Relaxed structures from a DFT study of TaF5 adsorbed on amorphous SiO2 with 4.1 OH per nm²

They can include metastable forms and reference structures, such as a clean host or a free molecule. Learned potentials proposed many of the starting structures, and made any amorphous part.

A slab (F5H12O60Si29Ta), relaxed in r2SCAN+rVV10 with the first 34 atoms held:
107
Lattice="12.0481 0 0 -0.1842 12.0409 0 0 0 32" pbc="T T F"
H 6.495 8.504 5
H 1.397 2.37 5.221
H 5.891 4.253 5.189
H 11.44 11.547 5.236
O 0.269 11.591 5.618
O 0.771 2.226 5.933
O 8.161 3.645 6.092
H 10.633 4.226 6.212
Si 6.606 3.958 6.436
Si 6.571 8.685 6.449
Si 0.771 0.764 6.654
O 7.192 10.182 6.744
H 2.94 4.14 6.884
Si 9.444 3.98 7.027
O 5.941 2.668 7.147
O 7.549 7.546 7.092
O 5.076 8.57 7.086
O 2.237 0.405 7.21
O 6.488 5.182 7.481
O 9.145 0.083 7.704
O 11.695 0.874 7.784
O 9.067 5.368 7.81
O 3.884 10.753 7.875
O 9.703 2.679 7.951
Si 7.654 6.183 7.968
Si 7.948 10.878 8
Si 3.326 0.06 8.346
Si 10.2 1.178 8.301
Si 4.285 9.267 8.312
O 8.806 9.659 8.647
O 2.967 8.441 8.835
O 6.863 11.426 9.101
O 5.329 9.28 9.562
O 2.308 11.819 9.685
Si 3.009 4.298 8.33
O 2.998 5.893 8.466
O 4.471 1.167 8.662
Si 5.36 2.521 8.665
O 4.383 3.754 8.985
O 1.809 3.585 9.156
O 7.326 6.41 9.54
Si 2.841 7.023 9.579
O 6.531 2.645 9.799
O 10.345 1.085 9.902
Si 9.2 9.473 10.216
O 1.4 6.79 10.292
O 10.693 9.979 10.492
O 11.739 3.262 10.55
O 4.128 7.032 10.58
Si 1.305 3.306 10.673
O 8.995 7.961 10.721
Si 7.108 11.49 10.706
O 9.062 3.183 10.755
Si 10.464 2.35 10.915
Si 4.955 8.404 10.912
O 7.944 0.875 11.038
Si 7.625 2.452 10.977
Si 7.65 7.085 10.966
Si 2.013 0.279 11.142
O 8.191 10.374 11.1
O 1.958 1.912 11.222
O 0.338 11.777 11.356
O 6.404 8.002 11.481
O 1.694 4.569 11.645
O 5.869 11.326 11.736
Si 1.171 6.116 11.758
Si 11.447 10.554 11.799
O 3.973 9.263 11.857
O 7.918 6.062 12.189
O 0.258 9.3 12.342
O 2.763 11.62 12.27
O 10.72 1.809 12.405
O 11.711 6.132 12.369
O 7.175 2.8 12.506
O 1.968 7.158 12.731
O 10.399 11.203 12.871
Si 3.365 10.277 12.964
Si 1.175 8.444 13.376
Si 5.937 11.312 13.388
Si 10.343 0.663 13.481
Si 8.193 6.543 13.727
O 8.758 0.899 13.778
Si 7.431 1.823 13.787
O 9.709 7.116 13.8
H 8.044 10.646 13.77
O 6.21 0.792 13.918
Si 11.213 6.564 13.883
O 2.288 9.489 13.889
O 7.139 10.349 13.912
O 4.567 10.702 13.942
H 7.152 8.551 14.121
O 7.149 7.599 14.314
O 0.147 7.76 14.428
O 8.077 5.206 14.669
O 11.221 0.775 14.814
H 7.633 3.812 14.818
O 11.197 5.3 14.89
O 7.476 2.833 15.083
H -0.039 4.976 15.283
H 10.881 1.332 15.529
H 8.319 5.334 15.6
F 7.678 0.666 16.557
F 9.767 2.288 16.576
Ta 7.95 2.409 17.184
F 8.19 4.297 17.162
F 6.131 2.642 17.525
F 8.407 2.057 18.933

A slab (F5H12O60Si29Ta), relaxed in r2SCAN+rVV10 with the first 34 atoms held:
107
Lattice="12.0481 0 0 -0.1842 12.0409 0 0 0 32" pbc="T T F"
H 6.495 8.504 5
H 1.397 2.37 5.221
H 5.891 4.253 5.189
H 11.44 11.547 5.236
O 0.269 11.591 5.618
O 0.771 2.226 5.933
O 8.161 3.645 6.092
H 10.633 4.226 6.212
Si 6.606 3.958 6.436
Si 6.571 8.685 6.449
Si 0.771 0.764 6.654
O 7.192 10.182 6.744
H 2.94 4.14 6.884
Si 9.444 3.98 7.027
O 5.941 2.668 7.147
O 7.549 7.546 7.092
O 5.076 8.57 7.086
O 2.237 0.405 7.21
O 6.488 5.182 7.481
O 9.145 0.083 7.704
O 11.695 0.874 7.784
O 9.067 5.368 7.81
O 3.884 10.753 7.875
O 9.703 2.679 7.951
Si 7.654 6.183 7.968
Si 7.948 10.878 8
Si 3.326 0.06 8.346
Si 10.2 1.178 8.301
Si 4.285 9.267 8.312
O 8.806 9.659 8.647
O 2.967 8.441 8.835
O 6.863 11.426 9.101
O 5.329 9.28 9.562
O 2.308 11.819 9.685
Si 3.018 4.297 8.327
O 3.032 5.894 8.447
O 4.472 1.161 8.657
Si 5.36 2.513 8.659
O 4.383 3.744 8.989
O 1.807 3.602 9.149
O 7.309 6.463 9.517
Si 2.857 7.016 9.561
O 6.542 2.613 9.767
O 10.35 1.107 9.903
Si 9.168 9.476 10.229
O 1.407 6.779 10.25
O 11.728 3.299 10.528
O 10.63 10.04 10.53
O 4.134 7.027 10.577
O 9.034 3.183 10.745
Si 1.295 3.317 10.662
Si 7.087 11.522 10.698
O 8.993 7.968 10.755
Si 10.453 2.385 10.911
Si 4.977 8.386 10.917
O 7.96 0.877 11.043
Si 7.6 2.455 10.983
Si 7.668 7.051 10.971
Si 1.993 0.284 11.135
O 8.107 10.341 11.124
O 1.945 1.919 11.208
O 0.316 11.799 11.361
O 6.41 7.939 11.53
O 1.706 4.579 11.636
Si 1.174 6.124 11.718
O 5.83 11.381 11.713
Si 11.373 10.634 11.841
O 4.007 9.252 11.873
O 7.997 5.889 12.021
O 11.713 6.127 12.317
O 2.747 11.606 12.252
O 10.759 1.861 12.395
O 7.022 2.82 12.447
O 0.162 9.369 12.407
O 1.924 7.204 12.69
O 10.309 11.319 12.868
Si 3.354 10.269 12.952
H 7.782 10.25 13.02
Si 1.115 8.471 13.362
Si 5.872 11.426 13.355
Si 10.249 0.788 13.485
O 9.258 4.103 13.501
Si 8.575 5.575 13.5
O 8.692 1.103 13.773
Si 7.332 2.001 13.845
O 7.202 10.487 13.773
O 6.176 0.85 13.939
Si 11.297 6.449 13.88
O 9.707 6.675 13.898
O 2.265 9.487 13.87
O 4.55 10.733 13.928
H 9.993 3.986 14.119
O 0.102 7.741 14.408
F 9.28 9.228 14.504
O 7.379 5.57 14.595
O 11.151 1.016 14.804
O 11.558 5.152 14.83
H 7.056 6.419 14.932
H 7.184 3.859 15.105
H 0.39 4.905 15.117
O 7.176 2.889 15.158
F 6.96 8.176 15.318
H 10.826 0.589 15.603
Ta 7.955 9.761 15.715
F 8.973 11.329 16.011
F 6.401 10.676 16.202
F 8.519 9.014 17.304

A slab (F5H12O60Si29Ta), relaxed in r2SCAN+rVV10 with the first 34 atoms held:
107
Lattice="12.0481 0 0 -0.1842 12.0409 0 0 0 32" pbc="T T F"
H 6.495 8.504 5
H 1.397 2.37 5.221
H 5.891 4.253 5.189
H 11.44 11.547 5.236
O 0.269 11.591 5.618
O 0.771 2.226 5.933
O 8.161 3.645 6.092
H 10.633 4.226 6.212
Si 6.606 3.958 6.436
Si 6.571 8.685 6.449
Si 0.771 0.764 6.654
O 7.192 10.182 6.744
H 2.94 4.14 6.884
Si 9.444 3.98 7.027
O 5.941 2.668 7.147
O 7.549 7.546 7.092
O 5.076 8.57 7.086
O 2.237 0.405 7.21
O 6.488 5.182 7.481
O 9.145 0.083 7.704
O 11.695 0.874 7.784
O 9.067 5.368 7.81
O 3.884 10.753 7.875
O 9.703 2.679 7.951
Si 7.654 6.183 7.968
Si 7.948 10.878 8
Si 3.326 0.06 8.346
Si 10.2 1.178 8.301
Si 4.285 9.267 8.312
O 8.806 9.659 8.647
O 2.967 8.441 8.835
O 6.863 11.426 9.101
O 5.329 9.28 9.562
O 2.308 11.819 9.685
Si 3.008 4.296 8.331
O 2.995 5.891 8.467
O 4.472 1.166 8.662
Si 5.362 2.52 8.667
O 4.382 3.752 8.985
O 1.806 3.585 9.156
O 7.311 6.423 9.531
Si 2.845 7.023 9.579
O 6.53 2.644 9.805
O 10.344 1.087 9.902
Si 9.204 9.472 10.213
O 1.407 6.79 10.3
O 10.698 9.974 10.488
O 11.734 3.264 10.556
O 4.134 7.03 10.578
Si 1.302 3.304 10.673
O 8.995 7.959 10.713
Si 7.109 11.484 10.707
O 9.056 3.174 10.782
Si 10.463 2.345 10.924
Si 4.958 8.404 10.913
O 7.94 0.87 11.039
Si 7.615 2.446 10.993
Si 7.647 7.088 10.956
Si 2.016 0.278 11.144
O 8.199 10.373 11.099
O 1.954 1.91 11.221
O 0.344 11.768 11.362
O 6.405 8.002 11.492
O 1.698 4.565 11.647
O 5.879 11.303 11.743
Si 1.184 6.112 11.764
Si 11.447 10.55 11.799
O 3.966 9.259 11.852
O 7.926 6.033 12.145
O 0.253 9.289 12.34
O 2.772 11.624 12.269
O 10.739 1.797 12.407
O 11.724 6.12 12.38
O 7.145 2.779 12.518
O 1.974 7.156 12.74
O 10.396 11.195 12.869
Si 3.369 10.277 12.962
Si 1.182 8.447 13.374
Si 5.954 11.268 13.396
Si 10.339 0.657 13.484
Si 8.239 6.436 13.696
O 9.7 7.154 13.741
H 8.04 10.492 13.712
O 8.761 0.918 13.77
Si 7.413 1.809 13.805
O 6.223 0.745 13.934
Si 11.203 6.603 13.864
O 2.285 9.497 13.887
O 7.125 10.265 13.909
O 4.57 10.679 13.945
H 7.044 8.303 14.177
O 7.114 7.354 14.363
O 0.15 7.766 14.431
O 8.368 5.037 14.54
O 11.213 0.761 14.821
H 7.652 3.767 14.888
O 11.107 5.35 14.9
O 7.413 2.801 15.119
H 9.191 4.974 15.056
H 11.881 4.994 15.34
H 10.856 1.305 15.54
F 7.782 0.582 16.497
F 9.753 2.334 16.524
Ta 7.945 2.315 17.208
F 8.077 4.189 17.252
F 6.121 2.389 17.584
F 8.484 1.904 18.921

A slab (F5H12O60Si29Ta), relaxed in r2SCAN+rVV10 with the first 34 atoms held:
107
Lattice="12.0481 0 0 -0.1842 12.0409 0 0 0 32" pbc="T T F"
H 6.495 8.504 5
H 1.397 2.37 5.221
H 5.891 4.253 5.189
H 11.44 11.547 5.236
O 0.269 11.591 5.618
O 0.771 2.226 5.933
O 8.161 3.645 6.092
H 10.633 4.226 6.212
Si 6.606 3.958 6.436
Si 6.571 8.685 6.449
Si 0.771 0.764 6.654
O 7.192 10.182 6.744
H 2.94 4.14 6.884
Si 9.444 3.98 7.027
O 5.941 2.668 7.147
O 7.549 7.546 7.092
O 5.076 8.57 7.086
O 2.237 0.405 7.21
O 6.488 5.182 7.481
O 9.145 0.083 7.704
O 11.695 0.874 7.784
O 9.067 5.368 7.81
O 3.884 10.753 7.875
O 9.703 2.679 7.951
Si 7.654 6.183 7.968
Si 7.948 10.878 8
Si 3.326 0.06 8.346
Si 10.2 1.178 8.301
Si 4.285 9.267 8.312
O 8.806 9.659 8.647
O 2.967 8.441 8.835
O 6.863 11.426 9.101
O 5.329 9.28 9.562
O 2.308 11.819 9.685
Si 3.008 4.296 8.331
O 2.994 5.891 8.469
O 4.472 1.166 8.663
Si 5.363 2.52 8.667
O 4.382 3.752 8.985
O 1.807 3.583 9.157
O 7.311 6.424 9.53
Si 2.845 7.023 9.581
O 6.53 2.644 9.806
O 10.345 1.087 9.902
Si 9.204 9.472 10.213
O 1.408 6.792 10.303
O 10.698 9.975 10.489
O 11.735 3.265 10.556
O 4.134 7.031 10.578
Si 1.302 3.303 10.674
O 8.996 7.96 10.713
Si 7.109 11.485 10.707
O 9.056 3.174 10.784
Si 10.463 2.345 10.925
Si 4.958 8.404 10.913
O 7.941 0.87 11.038
Si 7.616 2.445 10.995
Si 7.648 7.088 10.956
Si 2.017 0.277 11.144
O 8.198 10.373 11.1
O 1.954 1.91 11.222
O 0.345 11.766 11.363
O 6.406 8.002 11.492
O 1.699 4.565 11.647
O 5.878 11.306 11.743
Si 1.185 6.112 11.766
Si 11.447 10.549 11.8
O 3.967 9.259 11.853
O 7.927 6.033 12.143
O 0.253 9.287 12.342
O 2.774 11.624 12.269
O 10.741 1.795 12.406
O 11.725 6.12 12.384
O 7.145 2.778 12.52
O 1.975 7.155 12.743
O 10.397 11.194 12.871
Si 3.371 10.278 12.963
Si 1.183 8.448 13.376
Si 5.956 11.268 13.396
Si 10.341 0.656 13.485
Si 8.244 6.433 13.694
O 9.701 7.159 13.736
H 8.04 10.478 13.684
O 8.764 0.919 13.771
Si 7.416 1.808 13.807
O 6.227 0.743 13.939
Si 11.203 6.606 13.865
O 2.287 9.498 13.888
O 7.127 10.262 13.903
O 4.572 10.679 13.946
H 7.042 8.289 14.188
O 7.116 7.34 14.371
O 0.151 7.767 14.434
O 8.386 5.031 14.532
O 11.216 0.764 14.821
H 7.663 3.767 14.889
O 11.102 5.354 14.903
H 9.223 4.966 15.028
O 7.417 2.803 15.12
H 11.865 5.025 15.38
H 10.863 1.317 15.534
F 7.795 0.59 16.502
F 9.763 2.35 16.512
Ta 7.959 2.325 17.208
F 8.084 4.199 17.25
F 6.137 2.392 17.592
F 8.51 1.919 18.918

A slab (F5H12O60Si29Ta), relaxed in r2SCAN+rVV10 with the first 34 atoms held:
107
Lattice="12.0481 0 0 -0.1842 12.0409 0 0 0 32" pbc="T T F"
H 6.495 8.504 5
H 1.397 2.37 5.221
H 5.891 4.253 5.189
H 11.44 11.547 5.236
O 0.269 11.591 5.618
O 0.771 2.226 5.933
O 8.161 3.645 6.092
H 10.633 4.226 6.212
Si 6.606 3.958 6.436
Si 6.571 8.685 6.449
Si 0.771 0.764 6.654
O 7.192 10.182 6.744
H 2.94 4.14 6.884
Si 9.444 3.98 7.027
O 5.941 2.668 7.147
O 7.549 7.546 7.092
O 5.076 8.57 7.086
O 2.237 0.405 7.21
O 6.488 5.182 7.481
O 9.145 0.083 7.704
O 11.695 0.874 7.784
O 9.067 5.368 7.81
O 3.884 10.753 7.875
O 9.703 2.679 7.951
Si 7.654 6.183 7.968
Si 7.948 10.878 8
Si 3.326 0.06 8.346
Si 10.2 1.178 8.301
Si 4.285 9.267 8.312
O 8.806 9.659 8.647
O 2.967 8.441 8.835
O 6.863 11.426 9.101
O 5.329 9.28 9.562
O 2.308 11.819 9.685
Si 2.992 4.287 8.332
O 2.942 5.881 8.487
O 4.468 1.169 8.661
Si 5.359 2.525 8.67
O 4.375 3.759 8.979
O 1.794 3.546 9.139
O 7.342 6.429 9.539
Si 2.83 7.027 9.588
O 6.516 2.64 9.818
O 10.347 1.101 9.896
Si 9.199 9.49 10.219
O 1.398 6.831 10.337
O 10.674 10.038 10.524
O 11.737 3.289 10.577
O 4.137 7.02 10.566
Si 1.311 3.304 10.672
O 9.011 7.981 10.731
Si 7.099 11.494 10.703
O 9.034 3.188 10.771
Si 10.447 2.378 10.894
Si 4.963 8.392 10.906
O 7.938 0.872 11.042
Si 7.597 2.448 11.019
Si 7.672 7.087 10.975
Si 2.031 0.285 11.147
O 8.191 10.386 11.109
O 1.964 1.912 11.217
O 0.357 11.784 11.406
O 6.409 7.988 11.491
O 1.76 4.582 11.594
O 5.856 11.283 11.712
Si 1.215 6.101 11.785
O 3.951 9.237 11.838
Si 11.447 10.577 11.833
O 7.981 6.053 12.168
O 10.703 1.767 12.349
O 0.236 9.292 12.34
O 2.798 11.628 12.263
O 7.137 2.773 12.538
O 11.771 6.043 12.455
O 1.978 7.166 12.766
Si 3.383 10.272 12.947
O 10.437 11.216 12.978
Si 10.25 0.706 13.443
Si 1.186 8.467 13.369
Si 5.957 11.246 13.365
H 8.031 10.417 13.494
O 8.711 0.916 13.807
Si 8.241 6.372 13.757
O 7.152 10.25 13.85
O 6.198 0.707 13.899
Si 7.343 1.839 13.88
F 0.839 3.152 13.943
Si 11.291 6.563 13.928
O 9.76 6.974 13.863
O 2.274 9.531 13.878
O 4.592 10.627 13.934
H 7.096 8.312 14.139
F 10.306 3.387 14.429
O 7.17 7.379 14.384
O 0.149 7.823 14.443
H 9.005 4.466 14.619
O 8.203 5.019 14.636
O 11.153 1.06 14.796
O 11.594 5.414 15.099
H 11.69 0.383 15.222
O 7.227 2.672 15.228
H 7.346 3.636 15.184
Ta 11.893 3.115 15.547
H 0.149 5.765 15.771
F 0.814 1.706 16.328
F 1.065 4.189 16.496
F 10.645 3.2 16.939

A slab (F5H12O60Si29Ta), relaxed in r2SCAN+rVV10 with the first 34 atoms held:
107
Lattice="12.0481 0 0 -0.1842 12.0409 0 0 0 32" pbc="T T F"
H 6.495 8.504 5
H 1.397 2.37 5.221
H 5.891 4.253 5.189
H 11.44 11.547 5.236
O 0.269 11.591 5.618
O 0.771 2.226 5.933
O 8.161 3.645 6.092
H 10.633 4.226 6.212
Si 6.606 3.958 6.436
Si 6.571 8.685 6.449
Si 0.771 0.764 6.654
O 7.192 10.182 6.744
H 2.94 4.14 6.884
Si 9.444 3.98 7.027
O 5.941 2.668 7.147
O 7.549 7.546 7.092
O 5.076 8.57 7.086
O 2.237 0.405 7.21
O 6.488 5.182 7.481
O 9.145 0.083 7.704
O 11.695 0.874 7.784
O 9.067 5.368 7.81
O 3.884 10.753 7.875
O 9.703 2.679 7.951
Si 7.654 6.183 7.968
Si 7.948 10.878 8
Si 3.326 0.06 8.346
Si 10.2 1.178 8.301
Si 4.285 9.267 8.312
O 8.806 9.659 8.647
O 2.967 8.441 8.835
O 6.863 11.426 9.101
O 5.329 9.28 9.562
O 2.308 11.819 9.685
Si 3.011 4.31 8.322
O 3.046 5.906 8.441
O 4.476 1.158 8.654
Si 5.355 2.514 8.663
O 4.366 3.736 8.99
O 1.774 3.649 9.132
O 7.324 6.419 9.535
Si 2.856 7.018 9.566
O 6.521 2.622 9.799
O 10.348 1.11 9.905
Si 9.185 9.48 10.224
O 1.408 6.765 10.257
O 10.657 10.024 10.543
O 11.731 3.286 10.56
O 4.133 7.03 10.579
Si 1.304 3.324 10.651
O 8.998 7.966 10.717
Si 7.097 11.505 10.704
O 9.026 3.201 10.757
Si 10.439 2.393 10.898
Si 4.966 8.397 10.911
O 7.969 0.873 11.037
Si 7.599 2.446 10.996
Si 7.659 7.077 10.966
Si 2.005 0.293 11.136
O 1.986 1.926 11.123
O 8.159 10.367 11.113
O 0.32 11.806 11.354
O 6.412 7.994 11.49
O 1.704 4.569 11.643
Si 1.176 6.115 11.734
O 5.85 11.363 11.724
Si 11.431 10.602 11.837
O 3.996 9.262 11.859
O 7.943 6.037 12.161
O 11.714 6.121 12.34
O 2.751 11.604 12.252
O 10.663 1.874 12.412
O 0.215 9.345 12.405
O 7.102 2.773 12.501
O 1.954 7.184 12.687
O 10.387 11.277 12.929
Si 3.356 10.267 12.954
Si 10.209 0.735 13.432
Si 1.163 8.445 13.38
H 7.957 10.375 13.424
Si 5.918 11.306 13.374
F 1.247 1.43 13.606
Si 8.252 6.432 13.724
O 9.712 7.162 13.744
O 8.686 0.978 13.834
Si 11.202 6.564 13.842
Si 7.314 1.896 13.873
O 2.302 9.461 13.881
O 7.1 10.299 13.859
O 4.539 10.718 13.945
O 6.162 0.764 13.957
H 7.009 8.289 14.145
O 7.115 7.356 14.373
O 0.154 7.72 14.423
O 8.374 5.07 14.606
F 11.036 0.992 14.8
O 11.089 5.282 14.827
H 9.288 4.917 14.914
H 11.787 4.629 14.991
H 7.51 3.729 15.079
O 7.196 2.805 15.172
F 0.909 11.51 15.28
F 0.653 3.151 15.406
Ta 1.229 1.325 15.492
H 3.904 1.344 15.6
O 3.006 1.513 15.899
F 0.392 1.217 17.152
